Relaxed point defects in Bi2Ge2S5 (P-3m1)

Each is one defect in a periodic cell, named by the atoms that it adds and removes. Nearby atoms may have rearranged, and its site needn't be the most stable one. Unless it was free, the lattice is the bulk crystal's, which may come from another functional.

One interstitial Bi atom (Bi15Ge14S35, charge +3), loosely relaxed in r2SCAN+rVV10:
64
Lattice="7.8499 6.7982 0 -1.9625 10.1973 0 0 0 15.658" pbc="T T T"
S 1.992 3.389 0.014
S -0.054 6.742 0.032
S 3.93 6.825 0.01
Ge 0.003 2.31 1.442
Ge 5.871 5.65 1.435
Ge 0.037 9.061 1.434
Ge 1.945 5.64 1.527
Ge 3.802 9.003 1.52
Ge 5.989 12.432 1.478
Ge 1.986 12.54 1.491
S 5.868 7.944 2.938
S 0.059 11.323 2.936
S 5.912 14.686 2.944
S 0.03 4.53 2.973
S 3.948 4.504 2.977
S 1.989 7.935 2.972
S 3.91 11.294 3.049
Bi -1.949 10.185 4.433
Bi 2.075 3.42 4.891
Bi -0.02 6.698 4.92
Bi 3.873 6.847 4.9
Bi 2.013 10.239 4.895
Bi 5.827 10.183 4.882
Bi 3.96 13.509 4.859
S 5.924 5.664 6.25
S 0.049 2.234 6.263
S -0.03 9.038 6.292
S 1.99 5.648 6.403
S 3.935 9.058 6.414
S 5.903 12.424 6.407
S 2.007 12.464 6.41
Bi -1.962 10.196 7.828
S 3.882 4.53 9.245
S -0.013 4.569 9.248
S 1.954 7.933 9.242
S 3.899 11.344 9.252
S 5.918 7.954 9.365
S -0.035 11.327 9.407
S 5.842 14.753 9.388
Bi 5.907 10.3 10.734
Bi 1.931 3.488 10.794
Bi 0.061 6.813 10.773
Bi 3.876 6.756 10.762
Bi 2.017 10.148 10.755
Bi 3.817 13.578 10.763
Bi 7.838 6.807 11.22
S 1.978 5.694 12.607
S -0.023 2.303 12.715
S 5.834 5.668 12.717
S 0.021 9.049 12.716
S 3.902 9.06 12.683
S 1.942 12.486 12.678
S 5.857 12.461 12.683
Ge 2.088 8 14.135
Ge 3.944 11.366 14.126
Ge 3.905 4.468 14.163
Ge -0.096 4.575 14.178
Ge 5.857 7.951 14.22
Ge 0.018 11.355 14.218
Ge 5.882 14.698 14.212
S 1.957 10.163 15.646
S 5.945 10.249 15.623
S 3.899 13.607 15.64
S -1.962 10.196 15.656

One interstitial Bi atom (Bi15Ge14S35, charge +1), loosely relaxed in r2SCAN+rVV10:
64
Lattice="7.8499 6.7982 0 -1.9625 10.1973 0 0 0 15.658" pbc="T T T"
S 1.968 3.325 -0.001
Ge 0.134 2.508 1.448
Ge 2.008 5.945 1.428
Ge 0.025 9.239 1.398
Ge 4.152 9.254 1.421
Ge 2.007 12.71 1.415
Ge 5.874 5.875 1.487
Ge 5.943 12.664 1.498
S 4.333 11.406 2.782
S 3.989 4.54 2.925
S 0.085 4.588 2.909
S 5.832 7.827 2.962
S 1.917 7.863 2.955
S -0.16 11.257 3.02
S 5.886 14.657 2.983
Bi 2.034 10.323 4.356
Bi 6.017 10.239 4.805
Bi 3.964 13.644 4.782
Bi 1.976 3.47 4.863
Bi 3.897 6.819 4.858
Bi 7.805 6.822 4.957
Bi -0.007 6.868 4.966
S 5.779 5.583 6.333
S 4.11 9.066 6.256
S 5.896 12.362 6.324
S 1.982 12.489 6.261
S 0.116 2.253 6.392
S 1.946 5.649 6.404
S -0.718 8.68 6.761
Bi 1.572 9.933 7.3
S 3.924 4.512 9.2
S -0.013 4.567 9.157
S 5.861 7.884 9.167
S 1.92 7.873 9.255
S -0.053 11.287 9.316
S 3.82 11.267 9.264
S 5.755 14.712 9.299
Bi 1.93 3.507 10.664
Bi -0.083 6.804 10.697
Bi 3.968 6.834 10.672
Bi 7.796 6.837 10.743
Bi 5.887 10.212 10.662
Bi 3.863 13.613 10.758
Bi 1.998 10.231 10.922
S 4.035 9.055 12.527
S -0.005 2.303 12.601
S 1.902 5.622 12.57
S 5.831 5.609 12.597
S -0.099 9.014 12.635
S 1.931 12.415 12.634
S 5.908 12.412 12.593
Ge 0.084 4.778 13.986
Ge 4.024 4.784 14.12
Ge 5.964 8.192 14.06
Ge 0.02 11.507 14.142
Ge 3.915 11.524 14.103
Ge 6.007 14.972 14.128
Ge 1.948 8.12 14.17
S 0.199 6.91 15.522
S 3.977 6.819 15.577
S 5.9 10.116 15.601
S -1.898 10.187 15.596
S 1.925 10.177 15.611
S 3.783 13.529 15.604

One interstitial Bi atom (Bi15Ge14S35, charge +3), relaxed in HSE06:
64
Lattice="7.8499 6.7982 0 -1.9625 10.1973 0 0 0 15.658" pbc="T T T"
S 1.908 3.239 0.039
S -0.181 6.741 0.017
S 4.115 6.881 0.011
Ge 0.013 2.414 1.406
Ge 5.876 5.814 1.367
Ge 0.111 9.172 1.426
Ge 3.881 8.939 1.512
Ge 1.863 12.605 1.535
Ge 5.97 12.584 1.499
Ge 1.914 5.705 1.622
S 0.09 4.577 2.931
S 2.004 7.824 2.939
S 0.165 11.281 2.943
S 3.829 4.458 2.97
S 5.76 7.92 2.998
S 5.919 14.526 3.017
S 3.867 11.252 3.122
Bi -1.956 10.185 4.407
Bi 5.796 10.181 4.837
Bi 3.972 13.493 4.796
Bi 2.069 3.434 4.905
Bi -0.039 6.697 4.928
Bi 3.874 6.842 4.914
Bi 2.006 10.249 4.894
S 0.015 2.096 6.149
S 5.969 5.659 6.152
S -0.106 9.03 6.235
S 1.988 5.599 6.41
S 3.99 9.042 6.379
S 1.983 12.417 6.372
S 5.873 12.406 6.353
Bi 5.853 16.948 7.844
S -0.013 4.532 9.294
S 3.918 4.557 9.271
S 1.941 7.929 9.3
S 3.929 11.29 9.265
S 5.86 14.743 9.442
S 5.959 7.9 9.478
S -0.126 11.226 9.498
Bi 3.831 13.606 10.725
Bi 1.926 3.513 10.789
Bi 0.079 6.842 10.794
Bi 3.885 6.755 10.833
Bi 2.042 10.152 10.771
Bi 5.907 10.304 10.753
Bi 0.024 0.049 11.263
S 1.97 5.616 12.557
S 0.084 2.336 12.683
S 5.734 5.548 12.652
S 0.123 8.986 12.666
S 3.852 9.087 12.688
S 5.826 12.385 12.709
S 2.005 12.493 12.717
Ge 4.035 4.543 14.078
Ge 2.021 8.167 14.092
Ge 3.951 11.539 14.098
Ge -0.14 4.642 14.191
Ge 5.881 8.046 14.243
Ge 0.027 11.473 14.197
Ge 5.863 14.758 14.285
S 6.011 10.118 15.612
S 3.971 13.693 15.606
S 1.877 10.082 15.656
S 5.86 16.948 15.651

One interstitial Bi atom (Bi15Ge14S35, charge +1), relaxed in HSE06:
64
Lattice="7.8499 6.7982 0 -1.9625 10.1973 0 0 0 15.658" pbc="T T T"
Ge 0.097 2.52 1.412
Ge 2.049 5.964 1.374
Ge 4.253 9.238 1.437
Ge -0.036 9.271 1.384
Ge 1.954 12.723 1.405
Ge 5.783 5.829 1.51
Ge 6.017 12.614 1.554
S 4.352 11.382 2.714
S 0.016 4.587 2.926
S 4.017 4.552 2.919
S 5.795 7.862 2.935
S 1.947 7.879 2.971
S -0.14 11.18 3.038
S 5.851 14.61 3.034
Bi 2.026 10.311 4.297
Bi 3.868 6.819 4.845
Bi 5.969 10.233 4.808
Bi 3.953 13.614 4.777
Bi 1.949 3.446 4.855
Bi -0.035 6.839 4.912
Bi 7.778 6.773 4.939
S 0.075 2.253 6.316
S 5.771 5.541 6.286
S 1.932 5.618 6.341
S 4.119 9.009 6.299
S 5.9 12.359 6.291
S 1.91 12.494 6.285
S -0.706 8.694 6.705
Bi 1.594 9.942 7.204
S 0.051 4.582 9.204
S 5.871 7.89 9.235
S 3.928 4.559 9.269
S 1.962 7.907 9.303
S 0 11.283 9.339
S 3.799 11.282 9.3
S 5.784 14.713 9.316
Bi 1.948 3.541 10.694
Bi -0.059 6.805 10.708
Bi 7.817 6.848 10.742
Bi 3.979 6.86 10.727
Bi 5.892 10.231 10.709
Bi 3.897 13.64 10.759
Bi 2.007 10.243 10.903
S 1.879 5.643 12.547
S 4.1 9.103 12.532
S -0.059 2.3 12.554
S 5.914 5.617 12.64
S 5.889 12.43 12.609
S -0.105 9.01 12.678
S 2.004 12.403 12.658
Ge 0.098 4.814 13.988
Ge 5.997 8.207 14.005
Ge 3.866 11.577 14.064
Ge 5.931 15.014 14.106
Ge 4.046 4.711 14.16
Ge 1.863 8.162 14.156
Ge 0.025 11.445 14.203
S 0.278 6.876 15.492
S 1.978 3.355 15.648
S 3.977 6.732 15.608
S 6.039 10.095 15.64
S -1.869 10.229 15.58
S 1.786 10.212 15.61
S 3.709 13.57 15.596

One interstitial Bi atom (Bi15Ge14S35, charge +2, atomic moments summing to 0.6 μB), relaxed in HSE06:
64
Lattice="7.8499 6.7982 0 -1.9625 10.1973 0 0 0 15.658" pbc="T T T"
Ge 0.067 2.467 1.42
Ge 2.072 5.829 1.429
Ge 4.077 9.201 1.41
Ge 0.032 9.261 1.355
Ge 2.046 12.698 1.397
Ge 5.939 12.718 1.404
Ge 5.917 5.857 1.48
S 3.952 4.539 2.886
S 1.957 7.821 2.931
S 5.81 7.873 2.914
S -0.057 11.284 2.91
S 3.974 11.266 2.878
S 5.837 14.691 2.933
S 0.01 4.464 2.972
Bi 1.993 10.248 4.358
Bi 1.926 3.432 4.787
Bi 3.909 6.75 4.844
Bi 0.035 6.775 4.79
Bi 7.789 6.875 4.819
Bi 5.944 10.247 4.835
Bi 4.028 13.647 4.798
S 1.99 12.358 6.143
S -0.046 9.043 6.175
S 3.942 9.039 6.213
S 0.05 2.269 6.293
S 1.924 5.613 6.292
S 5.888 5.612 6.298
S 5.904 12.433 6.292
Bi 1.912 10.127 7.742
S -0.031 4.527 9.241
S 3.898 4.547 9.245
S 5.837 7.922 9.238
S 5.825 14.741 9.242
S 1.888 7.914 9.347
S -0.013 11.283 9.377
S 3.815 11.255 9.412
Bi 1.966 3.524 10.703
Bi -0.108 6.832 10.724
Bi 7.786 6.818 10.736
Bi 3.96 6.859 10.724
Bi 5.947 10.202 10.724
Bi 3.901 13.704 10.742
Bi 1.968 10.259 11.163
S -0.043 2.248 12.634
S 1.905 5.628 12.606
S 5.787 5.639 12.582
S -0.104 9.005 12.627
S 5.851 12.447 12.622
S 3.931 9.011 12.66
S 1.956 12.476 12.664
Ge 0.061 4.751 14.072
Ge 3.943 4.773 14.092
Ge 6.026 8.165 14.102
Ge 4.021 11.554 14.125
Ge 5.97 14.915 14.125
Ge 2.016 8.104 14.166
Ge 0.007 11.516 14.168
S 1.921 3.358 15.609
S -0.058 6.805 15.577
S 3.855 6.76 15.603
S -1.914 10.19 15.593
S 1.894 10.161 15.59
S 5.886 10.156 15.616
S 3.91 13.56 15.608
